Relaxed surfaces of CsBa4Nb13O22 (I4mm)

Miller indices refer to the conventional cell with roughly a = 4.2 Å, c = 63.2 Å. A slab's termination, or an adsorbate's site, needn't be the most stable one. Unless it was free, the lattice is the bulk crystal's, which may come from another functional.

A (001) slab (4 Ba, 1 Cs, 13 Nb and 22 O atoms), relaxed in r2SCAN with the first 27 atoms held:
40
Lattice="4.1786 0 0 0 4.1786 0 0 0 45.3361" pbc="T T F"
Nb 0 0 14.298
O 2.089 0 14.383
O 0 2.089 14.383
O 0 0 16.383
Ba 2.089 2.089 16.386
O 2.089 0 18.384
O 0 2.089 18.384
Nb 0 0 18.471
Nb 2.089 0 20.5
Nb 0 2.089 20.5
O 2.089 2.089 20.499
Nb 0 0 22.529
O 2.089 0 22.615
O 0 2.089 22.615
O 0 0 24.615
Ba 2.089 2.089 24.618
O 2.089 0 26.619
O 0 2.089 26.619
Nb 0 0 26.702
Nb 2.089 0 28.737
Nb 0 2.089 28.737
O 2.089 2.089 28.726
Nb 0 0 30.773
O 2.089 0 30.841
O 0 2.089 30.841
O 0 0 32.853
Ba 2.089 2.089 32.907
O 0 0 8.168
Ba 2.089 2.089 8.295
O 2.089 0 10.142
O 0 2.089 10.142
Nb 0 0 10.218
Nb 2.089 0 12.275
Nb 0 2.089 12.275
O 2.089 2.089 12.261
O 2.089 0 34.813
O 0 2.089 34.813
Nb 0 0 34.966
O 0 0 36.786
Cs 2.089 2.089 37.308

A (101) slab (12 Ba, 3 Cs, 39 Nb and 66 O atoms), relaxed in r2SCAN with the first 42 atoms held:
120
Lattice="4.1786 0 0 -2.0893 31.9426 0 0 0 28.6733" pbc="T T F"
O 0 15.997 12.144
Ba 0 19.287 12.36
O 2.089 21.209 12.486
O 0 23.329 12.625
Nb 2.089 23.335 12.625
O 2.089 25.441 12.763
Ba 0 27.44 12.894
O 2.089 29.434 13.025
O 0 31.544 13.163
Nb 2.089 31.545 13.163
O 0 1.713 13.301
Ba 2.089 3.711 13.432
O 0 5.708 13.563
Nb 0 7.821 13.702
O 2.089 7.81 13.701
O 0 9.922 13.84
Ba 2.089 11.983 13.975
O 0 13.869 14.098
Cs 2.089 16.213 14.252
O 2.089 19.125 14.443
O 0 21.072 14.57
Nb 2.089 21.155 14.576
Nb 0 23.199 14.71
Nb 2.089 25.219 14.842
O 0 25.304 14.848
O 2.089 27.301 14.979
O 0 29.297 15.11
Nb 2.089 29.383 15.115
Nb 0 31.408 15.248
Nb 0 1.49 15.381
O 2.089 1.576 15.386
O 0 3.571 15.517
O 2.089 5.571 15.648
Nb 0 5.654 15.654
Nb 2.089 7.685 15.787
Nb 0 9.717 15.92
O 2.089 9.785 15.924
O 0 11.793 16.056
O 2.089 13.732 16.183
Nb 0 13.885 16.193
O 0 15.724 16.314
Ba 0 19.014 16.529
Ba 0 19.983 8.259
O 2.089 21.558 8.333
O 0 23.616 8.417
Nb 2.089 23.675 8.546
O 2.089 25.742 8.606
Ba 0 27.74 8.843
O 2.089 29.715 8.876
O 0 31.823 8.952
Nb 2.089 31.817 9.072
O 0 1.98 9.151
Ba 2.089 3.972 9.376
O 0 5.964 9.408
O 2.089 8.079 9.497
Nb 0 8.058 9.62
O 0 10.167 9.733
Cs 2.089 16.265 9.881
Ba 2.089 12.124 9.994
O 0 14.012 10.102
O 2.089 19.408 10.128
O 0 21.381 10.437
Nb 2.089 21.494 10.385
Nb 0 23.511 10.477
Nb 2.089 25.5 10.608
O 0 25.607 10.704
O 2.089 27.594 10.728
Nb 2.089 29.69 10.877
O 0 29.571 10.958
Nb 0 31.691 10.999
Nb 0 1.75 11.135
O 2.089 1.854 11.236
O 0 3.846 11.262
Nb 0 5.943 11.411
O 2.089 5.821 11.499
Nb 2.089 7.942 11.54
Nb 0 9.952 11.717
O 2.089 10.037 11.786
O 0 12.009 11.919
O 2.089 13.966 12.036
Nb 0 14.151 12
O 2.089 21.033 16.678
O 0 23.094 16.834
Nb 2.089 23.114 16.888
O 2.089 25.218 16.978
Ba 0 27.181 17.116
O 2.089 29.164 17.24
O 0 31.268 17.372
Nb 2.089 31.266 17.427
O 0 1.431 17.515
Ba 2.089 3.421 17.645
O 0 5.404 17.763
O 2.089 7.507 17.905
Nb 0 7.509 17.954
Ba 2.089 11.62 18.043
O 0 9.619 18.095
O 0 13.549 18.215
O 2.089 18.999 18.27
Nb 2.089 20.882 18.656
Nb 0 22.991 18.843
O 0 20.902 18.948
Nb 2.089 25.018 18.966
O 2.089 27.061 19.059
Cs 2.089 16.193 19.239
O 0 25.041 19.203
Nb 2.089 29.1 19.236
Nb 0 31.136 19.379
Nb 0 1.235 19.501
O 0 29.052 19.472
O 0 3.279 19.567
O 2.089 1.243 19.756
Nb 0 5.316 19.757
Nb 2.089 7.329 19.906
O 2.089 5.249 19.99
Nb 0 9.37 20.074
O 2.089 13.234 20.057
Nb 0 13.328 20.137
O 0 11.344 20.338
O 2.089 9.342 20.356
O 0 14.854 21.021

A (101) slab (12 Ba, 3 Cs, 39 Nb and 66 O atoms), relaxed in r2SCAN with the first 42 atoms held:
120
Lattice="4.1786 0 0 -2.0893 31.9426 0 0 0 28.7353" pbc="T T F"
O 0 13.869 12.206
Cs 2.089 16.213 12.36
O 2.089 19.125 12.551
O 0 21.072 12.678
Nb 2.089 21.155 12.684
Nb 0 23.199 12.818
Nb 2.089 25.219 12.95
O 0 25.304 12.956
O 2.089 27.301 13.086
O 0 29.297 13.217
Nb 2.089 29.383 13.223
Nb 0 31.408 13.356
Nb 0 1.49 13.488
O 2.089 1.576 13.494
O 0 3.571 13.625
O 2.089 5.571 13.756
Nb 0 5.654 13.761
Nb 2.089 7.685 13.894
Nb 0 9.717 14.028
O 2.089 9.785 14.032
O 0 11.793 14.164
O 2.089 13.732 14.291
Nb 0 13.885 14.301
O 0 15.724 14.421
Ba 0 19.014 14.637
O 2.089 20.936 14.763
O 0 23.055 14.902
Nb 2.089 23.062 14.902
O 2.089 25.168 15.04
Ba 0 27.167 15.171
O 2.089 29.16 15.302
O 0 31.271 15.44
Nb 2.089 31.271 15.441
O 0 1.439 15.579
Ba 2.089 3.438 15.71
O 0 5.434 15.841
Nb 0 7.548 15.979
O 2.089 7.537 15.979
O 0 9.648 16.117
Ba 2.089 11.709 16.252
O 0 13.596 16.376
Cs 2.089 15.939 16.529
Cs 2.089 16.524 7.84
O 0 21.376 8.39
Nb 2.089 21.371 8.608
O 0 25.557 8.586
O 2.089 19.387 8.735
Nb 0 23.47 8.677
Nb 2.089 25.529 8.829
O 0 29.613 8.865
O 2.089 27.572 9.009
O 2.089 1.817 9.118
Nb 2.089 29.626 9.103
Nb 0 31.673 9.219
Nb 0 1.782 9.372
O 2.089 5.857 9.413
O 0 15.596 9.491
O 0 3.825 9.574
O 2.089 9.987 9.602
Nb 0 5.879 9.652
Nb 2.089 7.915 9.76
Nb 0 9.916 9.861
O 0 12.027 9.908
Nb 0 13.912 10.292
O 2.089 13.895 10.291
Ba 0 19.324 10.416
O 2.089 21.277 10.586
Nb 2.089 23.374 10.637
O 0 23.347 10.689
O 2.089 25.471 10.823
Ba 0 27.449 10.95
O 2.089 29.44 11.089
O 0 31.545 11.228
Nb 2.089 31.551 11.172
O 0 1.711 11.364
Ba 2.089 3.709 11.49
O 0 5.71 11.637
Nb 0 7.824 11.716
O 2.089 7.807 11.77
O 0 9.935 11.869
Ba 2.089 11.874 12.124
O 2.089 18.834 16.823
O 0 20.8 16.808
Nb 2.089 20.92 16.913
Nb 0 22.92 17.065
O 0 25.032 17.111
Nb 2.089 24.916 17.197
O 2.089 27.015 17.349
O 0 29.014 17.366
Nb 2.089 29.119 17.468
O 2.089 1.298 17.645
Nb 0 31.122 17.603
Nb 0 1.182 17.728
O 0 3.276 17.872
O 2.089 5.264 17.896
Nb 0 5.376 17.985
Nb 2.089 7.378 18.134
O 2.089 9.5 18.176
Nb 0 9.486 18.253
O 0 11.452 18.259
O 2.089 13.503 18.38
Nb 0 13.797 18.524
O 0 15.614 18.605
Ba 0 18.795 18.592
O 2.089 20.652 18.911
Nb 2.089 22.784 18.997
O 0 22.76 19.114
O 2.089 24.875 19.195
Ba 0 26.902 19.225
O 2.089 28.884 19.453
Nb 2.089 30.992 19.531
O 0 1.15 19.726
O 0 30.986 19.65
Ba 2.089 3.14 19.76
O 0 5.1 20.007
Nb 0 7.145 20.037
O 2.089 7.202 20.167
O 0 9.288 20.169
Ba 2.089 11.566 20.215
O 0 13.185 20.277

A (103) slab (12 Ba, 3 Cs, 39 Nb and 66 O atoms), relaxed in r2SCAN with the first 72 atoms held:
120
Lattice="4.1786 0 0 -2.0893 32.4846 0 0 0 32.144" pbc="T T F"
O 0 8.95 12.556
Nb 0 30.884 12.61
O 2.089 20.317 12.662
Nb 0 0.39 13.002
O 2.089 0.475 13.018
Ba 2.089 10.976 12.954
O 0 22.402 13.071
Nb 2.089 22.409 13.073
O 0 12.831 13.319
O 0 2.437 13.404
O 2.089 24.479 13.48
O 2.089 4.403 13.791
Nb 0 4.485 13.807
Cs 2.089 15.136 13.772
Ba 0 26.445 13.867
Nb 2.089 6.481 14.199
O 2.089 17.999 14.335
O 2.089 28.405 14.252
Nb 0 8.48 14.592
O 2.089 8.547 14.606
O 0 19.914 14.712
Nb 2.089 19.995 14.728
O 0 30.48 14.66
Nb 2.089 30.481 14.66
O 0 10.521 14.994
O 0 0.071 15.068
Nb 0 22.005 15.123
O 2.089 12.428 15.369
Nb 0 12.578 15.398
Ba 2.089 2.037 15.455
Nb 2.089 23.992 15.514
O 0 24.076 15.53
O 0 4 15.841
O 0 14.386 15.754
O 2.089 26.039 15.916
Nb 0 6.078 16.249
O 2.089 6.068 16.247
O 0 28.002 16.302
Nb 2.089 28.087 16.319
Ba 0 17.622 16.39
O 0 8.143 16.656
Nb 0 30.078 16.71
O 2.089 19.511 16.762
Ba 2.089 10.17 17.054
Nb 2.089 32.069 17.102
O 0 32.153 17.118
O 0 21.596 17.172
Nb 2.089 21.602 17.173
O 0 12.025 17.419
O 0 1.63 17.504
O 2.089 23.673 17.58
O 2.089 3.597 17.891
Nb 0 3.679 17.907
Cs 2.089 14.33 17.872
Ba 0 25.639 17.967
Nb 2.089 5.675 18.3
O 2.089 17.193 18.435
O 2.089 27.599 18.352
Nb 0 7.674 18.692
O 2.089 7.74 18.706
O 0 19.108 18.812
Nb 2.089 19.189 18.828
O 0 29.674 18.76
Nb 2.089 29.675 18.76
O 0 9.715 19.094
Nb 0 21.199 19.223
O 2.089 31.75 19.168
O 2.089 11.622 19.469
Nb 0 11.772 19.498
Ba 2.089 1.231 19.555
Nb 2.089 23.186 19.614
O 0 23.27 19.63
Ba 0 19.496 8.421
O 2.089 21.209 8.583
O 0 23.266 8.933
Nb 2.089 23.291 9.055
O 2.089 25.337 9.4
Ba 0 27.283 9.892
O 2.089 18.881 10.105
O 2.089 29.236 10.197
Nb 2.089 20.926 10.588
O 0 31.305 10.579
O 0 20.783 10.651
Nb 2.089 31.299 10.691
O 0 0.88 11.042
Nb 0 22.887 10.959
Nb 2.089 24.827 11.348
Ba 2.089 2.829 11.499
O 0 24.926 11.464
O 2.089 26.879 11.748
O 0 4.815 11.844
O 2.089 6.883 12.174
O 0 28.798 12.235
Nb 2.089 28.932 12.169
Nb 0 6.922 12.291
Ba 0 18.616 12.291
O 0 3.158 19.963
O 0 13.488 20.007
O 2.089 25.22 19.962
Nb 2.089 27.241 20.312
Nb 0 5.221 20.426
O 2.089 5.227 20.379
O 0 27.187 20.498
Nb 0 29.265 20.725
O 0 7.298 20.827
Ba 2.089 9.293 21.077
Nb 2.089 31.287 21.106
O 0 31.26 21.342
O 0 0.811 21.472
O 0 11.126 21.464
Nb 0 2.806 21.925
O 2.089 2.717 22.144
Nb 2.089 4.792 22.342
Cs 2.089 13.75 22.307
Nb 0 6.834 22.764
O 2.089 6.739 23.038
O 0 8.743 23.229
O 2.089 10.67 23.307
Nb 0 10.812 23.34
O 0 12.36 24.178
